Relaxed structures from a DFT study of an adlayer of NO on Ni-terminated δ-Ni2Si(100) (axes b < a < c)

They can include metastable forms and reference structures, such as a clean host or a free molecule. Learned potentials proposed many of the starting structures, and made any amorphous part.

A slab (N16Ni48O16Si24), relaxed in rev-vdW-DF2 with the first 32 atoms held:
104
Lattice="10.2355 0 0 -0.551 10.2207 0 0 0 22.5" pbc="T T F"
Ni 0.311 1.679 6
Ni 7.85 4.234 6
Ni 5.154 6.789 6
Ni 2.457 9.344 6
Ni 4.737 0.949 6.646
Ni 2.041 3.504 6.646
Ni 9.58 6.059 6.646
Ni 6.883 8.614 6.646
Si 9.008 0.055 6.872
Si 6.311 2.61 6.872
Si 3.615 5.165 6.872
Si 0.918 7.72 6.872
Si 2.542 1.332 7.232
Si -0.155 3.887 7.232
Si 7.384 6.443 7.232
Si 4.687 8.998 7.232
Ni 8.507 2.226 7.459
Ni 5.81 4.782 7.459
Ni 3.114 7.337 7.459
Ni 0.417 9.892 7.459
Ni 6.777 0.401 8.104
Ni 4.081 2.956 8.104
Ni 1.384 5.511 8.104
Ni 8.923 8.067 8.104
Ni 0.762 2.154 8.508
Ni 8.3 4.709 8.508
Ni 5.604 7.264 8.508
Ni 2.907 9.819 8.508
Ni 9.268 0.329 9.154
Ni 6.571 2.884 9.154
Ni 3.874 5.439 9.154
Ni 1.178 7.994 9.154
Si 9.824 6.323 9.233
Si 7.126 8.907 9.297
Si 4.997 1.232 9.392
Si 2.304 3.768 9.381
Si 8.768 2.5 9.692
Si 6.079 5.047 9.704
Si 3.413 7.613 9.674
Si 0.684 10.148 9.729
Ni 0.096 4.164 9.905
Ni 7.623 6.721 9.875
Ni 2.792 1.603 9.995
Ni 4.955 9.293 10.005
Ni 1.866 5.961 10.6
Ni 9.289 8.557 10.57
Ni 7.245 0.973 10.691
Ni 4.515 3.542 10.69
Ni 0.295 1.658 11.008
Ni 7.818 4.127 11.107
Ni 5.112 6.717 11.074
Ni 2.589 9.283 11.067
Ni 9.53 6.074 11.464
Ni 6.915 8.627 11.543
Si 0.921 7.779 11.628
Ni 4.661 1.012 11.662
Ni 1.946 3.531 11.7
Si 3.565 5.239 12.026
Si 6.296 2.606 12.061
Si 7.323 6.393 12.109
Si 8.701 10.184 12.056
Si 2.308 1.052 12.165
Si 9.949 3.893 12.179
Si 4.779 8.85 12.31
Ni 8.72 2.11 12.752
Ni 5.92 4.77 12.774
Ni 2.976 7.398 12.759
Ni 1.271 5.662 13.05
Ni 7.129 0.254 13.152
Ni 4.157 3.025 13.176
Ni 9.526 7.844 13.298
Ni 1.285 9.394 13.312
N 5.185 0.128 13.409
N 2.343 2.412 13.359
N 7.674 7.408 13.55
N 7.026 2.082 13.696
N 4.257 4.901 13.726
N 9.668 9.746 13.661
N -0.168 4.776 13.776
N 4.437 7.918 13.901
N 2.076 6.714 14.26
N 9.51 2.108 14.421
N 6.769 4.776 14.419
O 1.695 2.376 14.476
O 4.716 0.245 14.558
O 7.056 7.598 14.612
O 9.397 4.951 14.793
N 6.947 9.868 14.823
O 9.328 10.181 14.793
N 4.573 2.531 14.883
O 6.815 2.451 14.869
O 4.106 5.338 14.873
N 1.875 9.694 14.916
N 9.756 7.397 15.076
O 4.333 8.231 15.058
N 1.835 4.184 15.316
O 9.187 2.518 15.449
O 6.473 5.273 15.417
O 2.03 6.988 15.406
O 6.521 10.19 15.844
O 4.12 2.862 15.893
O 1.607 10.211 15.915
O 9.131 7.815 15.954
O 1.143 4.281 16.211

A slab (N16Ni48O16Si24), relaxed in rev-vdW-DF2 with the first 32 atoms held:
104
Lattice="10.2355 0 0 -0.551 10.2207 0 0 0 22.5" pbc="T T F"
Ni 0.311 1.679 6
Ni 7.85 4.234 6
Ni 5.154 6.789 6
Ni 2.457 9.344 6
Ni 4.737 0.949 6.646
Ni 2.041 3.504 6.646
Ni 9.58 6.059 6.646
Ni 6.883 8.614 6.646
Si 9.008 0.055 6.872
Si 6.311 2.61 6.872
Si 3.615 5.165 6.872
Si 0.918 7.72 6.872
Si 2.542 1.332 7.232
Si -0.155 3.887 7.232
Si 7.384 6.443 7.232
Si 4.687 8.998 7.232
Ni 8.507 2.226 7.459
Ni 5.81 4.782 7.459
Ni 3.114 7.337 7.459
Ni 0.417 9.892 7.459
Ni 6.777 0.401 8.104
Ni 4.081 2.956 8.104
Ni 1.384 5.511 8.104
Ni 8.923 8.067 8.104
Ni 0.762 2.154 8.508
Ni 8.3 4.709 8.508
Ni 5.604 7.264 8.508
Ni 2.907 9.819 8.508
Ni 9.268 0.329 9.154
Ni 6.571 2.884 9.154
Ni 3.874 5.439 9.154
Ni 1.178 7.994 9.154
Si 9.846 6.321 9.312
Si 7.134 8.889 9.262
Si 4.978 1.247 9.353
Si 2.298 3.79 9.4
Si 8.772 2.509 9.709
Si 6.078 5.035 9.695
Si 3.398 7.606 9.681
Si 0.694 10.157 9.703
Ni 7.629 6.698 9.884
Ni 4.94 9.289 9.883
Ni 2.777 1.611 9.994
Ni 0.109 4.191 10.005
Ni 9.364 8.5 10.523
Ni 7.184 0.883 10.62
Ni 4.521 3.518 10.669
Ni 1.828 6.136 10.704
Ni 0.336 1.689 11.013
Ni 7.85 4.163 11.087
Ni 5.102 6.661 11.096
Ni 2.448 9.207 11.094
Ni 6.853 8.582 11.495
Ni 4.62 0.913 11.606
Ni 9.506 6.172 11.602
Si 9.144 0.047 11.749
Ni 2.008 3.48 11.705
Si 6.278 2.509 11.993
Si 3.617 5.148 12.063
Si 7.239 6.337 12.095
Si 0.841 7.912 12.057
Si 4.662 8.884 12.082
Si 2.309 1.053 12.199
Si -0.176 3.82 12.283
Ni 8.529 2.117 12.472
Ni 6.016 4.641 12.841
Ni 3.232 7.318 12.798
Ni 8.896 8.33 12.981
Ni 1.53 5.488 13.147
Ni 4.286 2.887 13.157
Ni 7.268 0.083 13.283
N 2.487 2.403 13.425
N 9.87 5.361 13.369
N 4.755 10.108 13.385
N 7.406 7.386 13.553
Ni 0.301 10.064 13.597
N 7.048 1.902 13.659
N 4.335 4.716 13.746
N 1.531 7.303 13.687
N 9.538 2.917 13.938
O 9.309 5.584 14.446
N 4.093 7.405 14.407
O 4.689 0.07 14.469
N 6.838 4.621 14.476
O 1.956 2.552 14.564
O 6.825 7.451 14.64
N 9.515 8.765 14.6
N 0.256 1.236 14.676
O 6.939 2.308 14.823
N 4.704 2.301 14.879
N 1.808 4.844 14.867
O 4.139 5.107 14.913
O 1.3 7.627 14.88
N 1.729 9.791 14.943
O 9.098 3.371 14.96
N 6.864 9.78 15.007
O 3.836 7.935 15.401
O 6.558 5.061 15.502
O 9.119 8.735 15.709
O -0.028 1.207 15.805
O 1.228 5.101 15.828
O 4.193 2.562 15.878
O 6.197 10.057 15.909
O 1.678 10.12 16.047

A slab (N16Ni48O16Si24), relaxed in rev-vdW-DF2 with the first 32 atoms held:
104
Lattice="10.2355 0 0 -0.551 10.2207 0 0 0 22.5" pbc="T T F"
Ni 0.311 1.679 6
Ni 7.85 4.234 6
Ni 5.154 6.789 6
Ni 2.457 9.344 6
Ni 4.737 0.949 6.646
Ni 2.041 3.504 6.646
Ni 9.58 6.059 6.646
Ni 6.883 8.614 6.646
Si 9.008 0.055 6.872
Si 6.311 2.61 6.872
Si 3.615 5.165 6.872
Si 0.918 7.72 6.872
Si 2.542 1.332 7.232
Si -0.155 3.887 7.232
Si 7.384 6.443 7.232
Si 4.687 8.998 7.232
Ni 8.507 2.226 7.459
Ni 5.81 4.782 7.459
Ni 3.114 7.337 7.459
Ni 0.417 9.892 7.459
Ni 6.777 0.401 8.104
Ni 4.081 2.956 8.104
Ni 1.384 5.511 8.104
Ni 8.923 8.067 8.104
Ni 0.762 2.154 8.508
Ni 8.3 4.709 8.508
Ni 5.604 7.264 8.508
Ni 2.907 9.819 8.508
Ni 9.268 0.329 9.154
Ni 6.571 2.884 9.154
Ni 3.874 5.439 9.154
Ni 1.178 7.994 9.154
Si 5.003 1.246 9.344
Si 2.306 3.801 9.344
Si 9.845 6.356 9.344
Si 7.148 8.911 9.344
Si 8.789 2.495 9.684
Si 6.093 5.05 9.685
Si 3.396 7.605 9.684
Si 0.699 10.16 9.685
Ni 2.8 1.632 9.907
Ni 0.104 4.188 9.907
Ni 7.643 6.743 9.907
Ni 4.946 9.298 9.907
Ni 7.243 0.949 10.691
Ni 4.546 3.504 10.691
Ni 1.85 6.059 10.691
Ni 9.389 8.614 10.691
Ni 0.233 1.507 11.095
Ni 7.772 4.062 11.095
Ni 5.075 6.618 11.095
Ni 2.379 9.172 11.095
Ni 4.639 0.904 11.606
Ni 1.942 3.459 11.606
Ni 9.481 6.014 11.606
Ni 6.785 8.57 11.606
Si 2.411 1.168 12.088
Si 6.273 2.531 12.075
Si 9.95 3.723 12.088
Si 3.577 5.087 12.075
Si 7.253 6.278 12.088
Si 0.88 7.642 12.075
Si 4.556 8.833 12.088
Si 8.419 10.197 12.075
Ni 8.615 2.112 12.834
Ni 5.919 4.667 12.834
Ni 3.222 7.222 12.834
Ni 0.525 9.778 12.834
Ni 6.857 0.291 13.175
Ni 4.16 2.846 13.174
Ni 1.464 5.402 13.175
Ni 9.002 7.957 13.174
N 2.318 2.395 13.408
N 9.857 4.95 13.407
N 7.16 7.505 13.408
N 4.464 10.06 13.407
N 6.95 2.088 13.783
N 4.254 4.643 13.782
N 1.557 7.198 13.783
N 9.096 9.753 13.782
N 9.48 2.204 14.465
O 1.67 2.527 14.477
N 6.784 4.76 14.464
O 9.21 5.082 14.476
N 4.087 7.315 14.465
O 6.513 7.638 14.477
N 1.391 9.87 14.464
O 3.816 10.193 14.476
N 4.473 2.205 14.912
N 1.778 4.76 14.913
N 9.316 7.315 14.912
N 6.62 9.871 14.913
O 6.763 2.478 14.953
O 4.067 5.034 14.952
O 1.37 7.588 14.953
O 8.909 10.144 14.952
O 1.687 0.202 15.443
O 9.225 2.757 15.444
O 6.529 5.312 15.443
O 3.831 7.867 15.444
O 3.903 2.476 15.877
O 1.207 5.031 15.877
O 8.745 7.586 15.876
O 6.049 10.142 15.877

A slab (N16Ni48O16Si24), relaxed in rev-vdW-DF2 with the first 32 atoms held:
104
Lattice="10.2355 0 0 -0.551 10.2207 0 0 0 22.5" pbc="T T F"
Ni 0.311 1.679 6
Ni 7.85 4.234 6
Ni 5.154 6.789 6
Ni 2.457 9.344 6
Ni 4.737 0.949 6.646
Ni 2.041 3.504 6.646
Ni 9.58 6.059 6.646
Ni 6.883 8.614 6.646
Si 9.008 0.055 6.872
Si 6.311 2.61 6.872
Si 3.615 5.165 6.872
Si 0.918 7.72 6.872
Si 2.542 1.332 7.232
Si -0.155 3.887 7.232
Si 7.384 6.443 7.232
Si 4.687 8.998 7.232
Ni 8.507 2.226 7.459
Ni 5.81 4.782 7.459
Ni 3.114 7.337 7.459
Ni 0.417 9.892 7.459
Ni 6.777 0.401 8.104
Ni 4.081 2.956 8.104
Ni 1.384 5.511 8.104
Ni 8.923 8.067 8.104
Ni 0.762 2.154 8.508
Ni 8.3 4.709 8.508
Ni 5.604 7.264 8.508
Ni 2.907 9.819 8.508
Ni 9.268 0.329 9.154
Ni 6.571 2.884 9.154
Ni 3.874 5.439 9.154
Ni 1.178 7.994 9.154
Si 5.013 1.233 9.335
Si 2.279 3.764 9.262
Si 9.819 6.33 9.259
Si 7.153 8.923 9.354
Si 0.705 10.158 9.638
Si 6.093 5.046 9.702
Si 3.371 7.609 9.706
Si 8.815 2.464 9.76
Ni 7.629 6.748 9.89
Ni 4.959 9.291 9.927
Ni 2.804 1.574 9.95
Ni 0.062 4.187 9.953
Ni 4.561 3.464 10.633
Ni 7.313 0.919 10.716
Ni 1.797 5.942 10.678
Ni 9.34 8.704 10.68
Ni 5.105 6.71 11.044
Ni 2.491 9.363 11.048
Ni 7.861 4.136 11.131
Ni 0.212 1.18 11.229
Ni 2.083 3.469 11.446
Ni 9.469 6.262 11.524
Ni 4.803 0.934 11.581
Ni 6.86 8.586 11.603
Si 0.921 7.776 11.721
Si 3.572 5.172 11.906
Si 6.417 2.529 12.112
Si 7.238 6.301 12.092
Si 4.615 8.873 12.144
Si 2.558 1.236 12.228
Si 9.902 4.274 12.358
N 0.393 2.606 12.459
Si 8.59 9.923 12.45
Ni 3.023 7.345 12.554
Ni 5.832 4.666 12.713
Ni 4.181 2.797 13.037
Ni 0.881 9.636 13.058
Ni 7.111 0.249 13.291
O 1.572 2.434 13.294
Ni 1.078 5.873 13.33
Ni 8.906 1.95 13.38
N 7.194 7.407 13.507
N 4.718 10.035 13.497
N 4.03 4.605 13.579
N 7.061 2.038 13.864
N 9.046 3.828 13.872
N 9.392 9.264 14.016
Ni 8.998 7.345 14.076
N 3.345 7.299 14.261
N 6.456 4.834 14.439
O 6.285 7.637 14.367
O 4.655 0.005 14.579
N 1.472 4.677 14.586
N 1.675 9.848 14.648
N 4.058 2.124 14.66
O 3.756 5.032 14.725
N 0.43 6.967 14.712
O 8.572 4.392 14.846
O 6.675 2.422 14.979
N 6.849 9.816 15.047
N 9.632 1.679 15.124
O 9.208 9.723 15.189
O 3.347 7.764 15.317
O 6.042 5.363 15.374
O 1.902 0.146 15.636
O 3.686 2.425 15.714
O 1.164 4.385 15.666
N 8.254 7.052 15.81
O 0.864 7.155 15.811
O 6.305 10.201 15.99
O 9.101 2.03 16.089
O 8.725 7.458 16.781
